Relaxed structures: Fm-3m LiI(100) on I-42d AgGaS2(101)

4 cells of LiI(100) on 2 of AgGaS2(101), with [001] along [010]; the film is strained by −1.2% and −3.9% in the plane and +2.0% along its normal. The learned potential PET-MAD placed the film on the substrate, for up to three pairs of terminations. DFT then relaxed up to 6 Å on each side of the interface, with the rest of the substrate held and the rest of the film rigid, and the same atoms of each slab alone.

The interface (20 Ag, 20 Ga, 28 I, 28 Li and 40 S atoms), relaxed in r2SCAN+rVV10:
136
Lattice="5.7346 0 0 0 11.8003 0 0 0 60.48" pbc="T T F"
S 4.384 3.413 7.763
S 1.516 9.313 7.763
S 1.589 1.16 8.559
S 4.456 7.06 8.559
Ga 5.394 5.062 8.774
Ga 2.527 10.963 8.774
Ga 2.873 2.864 9.329
Ga 0.005 8.764 9.329
S 1.555 4.713 9.889
S 4.422 10.613 9.889
Ag 0.126 0.816 10.598
Ag 2.994 6.716 10.598
S 4.058 2.475 11.268
S 1.191 8.375 11.268
Ag 5.728 4.291 11.862
Ag 2.861 10.191 11.862
S 1.434 0.329 12.716
S 4.301 6.229 12.716
Ga 2.867 2.046 13.153
Ga 0 7.947 13.153
S 1.651 3.87 13.779
S 4.518 9.77 13.779
Ga 2.867 5.693 14.406
Ga 0 11.593 14.406
S 4.301 1.511 14.842
S 1.434 7.411 14.842
Ag 0 3.44 15.659
Ag 2.867 9.34 15.659
S 4.084 5.263 16.285
S 1.216 11.163 16.285
Ag 2.867 1.186 16.912
Ag 0 7.087 16.912
S 1.434 3.115 17.728
S 4.301 9.015 17.728
Ga 2.867 4.833 18.165
Ga 0 10.733 18.165
S 4.518 0.756 18.791
S 1.651 6.657 18.791
Ga 0 2.58 19.418
Ga 2.867 8.48 19.418
S 4.301 4.298 19.854
S 1.434 10.198 19.854
Ag 2.867 0.326 20.671
Ag 0 6.227 20.671
S 1.216 2.15 21.297
S 4.084 8.05 21.297
Ag 2.867 3.973 21.924
Ag 0 9.873 21.924
S 4.301 0.002 22.74
S 1.434 5.902 22.74
Ga 0 1.72 23.177
Ga 2.867 7.62 23.177
S 4.518 3.543 23.803
S 1.651 9.443 23.803
Ga 0 5.367 24.43
Ga 2.867 11.267 24.43
S 1.434 1.184 24.866
S 4.301 7.085 24.866
Ag 2.867 3.113 25.683
Ag 0 9.014 25.683
S 1.216 4.937 26.309
S 4.084 10.837 26.309
Ag 5.725 0.857 26.936
Ag 2.92 6.711 26.953
S 1.462 8.662 27.699
S 4.312 2.799 27.772
Ga 0.026 4.494 28.212
Ga 2.869 10.376 28.171
S 1.702 0.448 28.769
S 4.533 6.304 28.859
Ga 0.082 8.117 29.413
Ga 2.927 2.264 29.506
S 4.358 9.858 29.808
S 1.514 4.044 29.916
Ag 5.523 0.266 30.258
Ag 2.847 6.219 30.703
S 3.784 1.574 31.443
S 1.01 7.777 31.404
Ag 0.128 2.868 31.521
Ag 2.889 9.29 31.726
Li 0.667 5.997 32.953
I 3.713 5.221 33.427
Li 3.611 2.259 33.76
I 3.67 10.621 34.102
I 0.821 1.994 34.285
Li 0.819 10.843 34.638
Li 3.691 7.82 34.798
I 0.819 7.916 34.916
I 3.669 1.996 37.428
Li 0.801 2.055 37.376
I 0.797 10.914 37.542
I 0.806 4.898 37.589
Li 0.807 7.766 37.673
I 3.675 7.891 37.683
Li 3.663 10.887 37.654
Li 3.674 4.871 37.762
I 0.803 1.994 40.63
Li 3.671 1.994 40.63
Li 0.803 4.944 40.63
I 3.671 4.944 40.63
I 0.803 7.894 40.63
Li 3.671 7.894 40.63
Li 0.803 10.844 40.63
I 3.671 10.844 40.63
Li 0.803 1.994 43.676
I 3.671 1.994 43.676
I 0.803 4.944 43.676
Li 3.671 4.944 43.676
Li 0.803 7.894 43.676
I 3.671 7.894 43.676
I 0.803 10.844 43.676
Li 3.671 10.844 43.676
I 0.803 1.994 46.722
Li 3.671 1.994 46.722
Li 0.803 4.944 46.722
I 3.671 4.944 46.722
I 0.803 7.894 46.722
Li 3.671 7.894 46.722
Li 0.803 10.844 46.722
I 3.671 10.844 46.722
I 3.662 1.994 49.685
I 0.795 4.944 49.685
I 3.662 7.894 49.685
I 0.795 10.844 49.685
Li 0.796 2.001 49.865
Li 3.663 4.951 49.865
Li 0.796 7.901 49.865
Li 3.663 10.851 49.865
Li 3.677 1.998 52.507
Li 0.809 4.948 52.507
Li 3.677 7.898 52.507
Li 0.809 10.848 52.507
I 0.811 1.994 52.804
I 3.679 4.944 52.804
I 0.811 7.894 52.804
I 3.679 10.844 52.804

The strained slab of Fm-3m LiI(100) alone (28 I and 28 Li atoms), relaxed in r2SCAN+rVV10:
56
Lattice="5.7346 0 0 0 11.8003 0 0 0 32" pbc="T T F"
I 0.806 1.999 6.866
I 3.675 4.947 6.856
I 0.807 7.898 6.861
I 3.677 10.847 6.856
Li 3.667 1.998 7.179
Li 0.801 4.963 7.181
Li 3.68 7.897 7.182
Li 0.802 10.861 7.184
Li 0.803 2.005 9.812
Li 3.674 4.949 9.779
Li 0.801 7.903 9.81
Li 3.666 10.853 9.781
I 3.668 1.999 9.989
I 0.806 4.948 9.99
I 3.67 7.899 9.991
I 0.802 10.849 9.992
I 0.803 1.998 12.971
Li 3.67 1.998 12.971
Li 0.803 4.948 12.971
I 3.67 4.948 12.971
I 0.803 7.898 12.971
Li 3.67 7.898 12.971
Li 0.803 10.848 12.971
I 3.67 10.848 12.971
Li 0.803 1.998 16.017
I 3.67 1.998 16.017
I 0.803 4.948 16.017
Li 3.67 4.948 16.017
Li 0.803 7.898 16.017
I 3.67 7.898 16.017
I 0.803 10.848 16.017
Li 3.67 10.848 16.017
I 0.803 1.998 19.063
Li 3.67 1.998 19.063
Li 0.803 4.948 19.063
I 3.67 4.948 19.063
I 0.803 7.898 19.063
Li 3.67 7.898 19.063
Li 0.803 10.848 19.063
I 3.67 10.848 19.063
I 3.662 1.998 22.025
I 0.795 4.948 22.025
I 3.662 7.898 22.025
I 0.795 10.848 22.025
Li 0.796 2.005 22.206
Li 3.663 4.955 22.206
Li 0.796 7.905 22.206
Li 3.663 10.855 22.206
Li 3.676 2.002 24.847
Li 0.809 4.952 24.847
Li 3.676 7.902 24.847
Li 0.809 10.852 24.847
I 0.811 1.998 25.144
I 3.679 4.948 25.144
I 0.811 7.898 25.144
I 3.679 10.848 25.144

The interface (20 Ag, 20 Ga, 28 I, 28 Li and 40 S atoms), relaxed in r2SCAN+rVV10:
136
Lattice="5.7346 0 0 0 11.8003 0 0 0 60.48" pbc="T T F"
S 0.87 5.686 7.637
S 3.737 11.586 7.637
Ag 2.686 4.28 8.097
Ag 5.554 10.181 8.097
Ag 5.454 1.109 8.881
Ag 2.586 7.009 8.881
S 4.417 3.369 9.411
S 1.55 9.27 9.411
Ga 0.081 5.209 9.674
Ga 2.948 11.109 9.674
S 1.679 1.091 10.401
S 4.546 6.991 10.401
Ga 2.863 2.936 11.054
Ga 5.731 8.836 11.054
S 1.426 4.65 11.471
S 4.293 10.55 11.471
Ag 0.019 0.664 12.276
Ag 2.886 6.564 12.276
S 4.084 2.476 12.918
S 1.216 8.376 12.918
Ag 0 4.3 13.545
Ag 2.867 10.2 13.545
S 1.434 0.329 14.361
S 4.301 6.229 14.361
Ga 2.867 2.046 14.798
Ga 0 7.947 14.798
S 1.651 3.87 15.424
S 4.518 9.77 15.424
Ga 2.867 5.693 16.051
Ga 0 11.593 16.051
S 4.301 1.511 16.488
S 1.434 7.411 16.488
Ag 0 3.44 17.304
Ag 2.867 9.34 17.304
S 4.084 5.263 17.93
S 1.216 11.163 17.93
Ag 2.867 1.186 18.557
Ag 0 7.087 18.557
S 1.434 3.115 19.373
S 4.301 9.015 19.373
Ga 2.867 4.833 19.81
Ga 0 10.733 19.81
S 4.518 0.756 20.436
S 1.651 6.657 20.436
Ga 0 2.58 21.063
Ga 2.867 8.48 21.063
S 4.301 4.298 21.499
S 1.434 10.198 21.499
Ag 2.867 0.326 22.316
Ag 0 6.227 22.316
S 1.216 2.15 22.942
S 4.084 8.05 22.942
Ag 2.867 3.973 23.569
Ag 0 9.873 23.569
S 4.301 0.002 24.385
S 1.434 5.902 24.385
Ga 0 1.72 24.822
Ga 2.867 7.62 24.822
S 4.518 3.543 25.448
S 1.651 9.443 25.448
Ga 0 5.367 26.075
Ga 2.867 11.267 26.075
S 1.448 1.196 26.514
S 4.311 7.089 26.505
Ag 5.688 9.07 27.32
Ag 2.911 3.126 27.401
S 1.184 4.916 27.952
S 4.076 10.899 27.959
Ag 2.983 6.601 28.604
Ag 0.228 0.679 28.678
S 1.54 8.618 29.254
S 4.436 2.656 29.383
Ga 2.905 10.366 29.847
Ga 5.696 4.554 29.863
Ga 2.56 2.297 30.516
S 4.46 6.269 30.601
S 1.649 0.29 30.725
Ga 5.718 8.134 30.794
S 1.569 4.065 31.374
S 4.439 9.861 31.405
I 1.107 7.811 33.273
Li 3.838 8.553 33.4
Li 1.11 4.591 33.838
I 3.976 4.886 34.385
I 1.059 1.896 34.619
I 3.885 10.878 34.819
Li 1.015 10.968 34.927
Li 3.933 2.104 34.963
Li 3.94 5.012 37.284
Li 1.058 2.07 37.643
I 1.068 4.953 37.603
I 3.917 7.863 37.583
I 3.924 1.998 37.744
I 1.04 10.778 37.726
Li 3.905 10.761 37.719
Li 1.05 7.79 37.941
I 1.052 1.977 40.738
Li 3.92 1.977 40.738
Li 1.052 4.928 40.738
I 3.92 4.928 40.738
I 1.052 7.878 40.738
Li 3.92 7.878 40.738
Li 1.052 10.828 40.738
I 3.92 10.828 40.738
Li 1.052 1.977 43.784
I 3.92 1.977 43.784
I 1.052 4.928 43.784
Li 3.92 4.928 43.784
Li 1.052 7.878 43.784
I 3.92 7.878 43.784
I 1.052 10.828 43.784
Li 3.92 10.828 43.784
I 1.052 1.977 46.83
Li 3.92 1.977 46.83
Li 1.052 4.928 46.83
I 3.92 4.928 46.83
I 1.052 7.878 46.83
Li 3.92 7.878 46.83
Li 1.052 10.828 46.83
I 3.92 10.828 46.83
I 3.912 1.977 49.792
I 1.044 4.927 49.792
I 3.912 7.877 49.792
I 1.044 10.828 49.792
Li 1.045 1.984 49.973
Li 3.913 4.934 49.973
Li 1.045 7.884 49.973
Li 3.913 10.835 49.973
Li 3.926 1.982 52.614
Li 1.058 4.932 52.614
Li 3.926 7.882 52.614
Li 1.058 10.832 52.614
I 1.061 1.977 52.911
I 3.928 4.927 52.911
I 1.061 7.877 52.911
I 3.928 10.827 52.911
